Ti8C6SbAs (P2/m)

This crystal was derived from Ti4C3Bi (R-3m; itself a constructed crystal) by replacing Bi by As, then replacing 50% of the As by Sb in an ordered pattern.

r2SCAN: meta-GGA DFT (VASP), gave the structure
PBEsol: plane-wave DFT (GPAW), relaxed for itself
PET-MAD-S 1.6: machine-learned potential, relaxed for itself

Computing times, on virtual CPUs of a shared Intel Xeon server
Method | k-points | One run
r2SCAN (VASP) | 10×6×3 | not given
r2SCAN (GPAW) | 10×6×3 | 11 min on 8 CPUs
PBEsol (GPAW) | 10×6×3 | 4.5 min on 8 CPUs
SCAN+rVV10 (VASP) | 10×6×3 | not given
PET-MAD-S 1.6 | n/a | under 1 s on 1 CPU
One run is the wall time to compute the 16-atom cell from scratch, at fixed geometry with those k-points, plus any analysis of its bands, orbitals and charges, which differs between methods.

The formation energy's elemental references include diamond-cubic C. The density of states is a broadened average over interpolated bands, and can be 20% or more from the value at the Fermi level itself.

The crystal is monoclinic (P2/m). Its primitive cell in fractional coordinates:
a, b, c = 3.143, 5.43, 11.602 Å; α, β, γ = 98.82°, 90°, 90°
C 0 0 0
C 0.5 0.5 0
C 0 0.7388 0.2222
C 0.5 0.239 0.2194
C 0 0.2612 0.7778
C 0.5 0.761 0.7806
Ti 0 0.8946 0.6917
Ti 0.5 0.4029 0.6889
Ti 0 0.1054 0.3083
Ti 0.5 0.5971 0.3111
Ti 0.5 0.133 0.8965
Ti 0 0.6325 0.8969
Ti 0.5 0.867 0.1035
Ti 0 0.3675 0.1031
Sb 0.5 0 0.5
As 0 0.5 0.5

At 0 K, PET-MAD-S 1.6 finds no imaginary vibration in a supercell of 64 atoms. Its r2SCAN energy of mixing from Ti4C3As and Ti4C3Sb in the R-3m structure is +13 meV/atom.

Formation energy (eV/atom): r2SCAN gives −0.948, PBEsol gives −0.857, PET-MAD-S 1.6 gives −0.991
Volume per atom (Å³): r2SCAN gives 12.23, PBEsol gives 11.92, PET-MAD-S 1.6 gives 12.18
Bulk modulus (GPa): PET-MAD-S 1.6 gives 185
Density of states within 0.4 eV of E_F (states/eV per atom): r2SCAN gives 0.52, PBEsol gives 0.54

It has no band gap in r2SCAN, and the states at the Fermi level are mainly Ti d. The tight-binding model GFN1-xTB disagrees on the volume per atom, giving 10.99 Å³.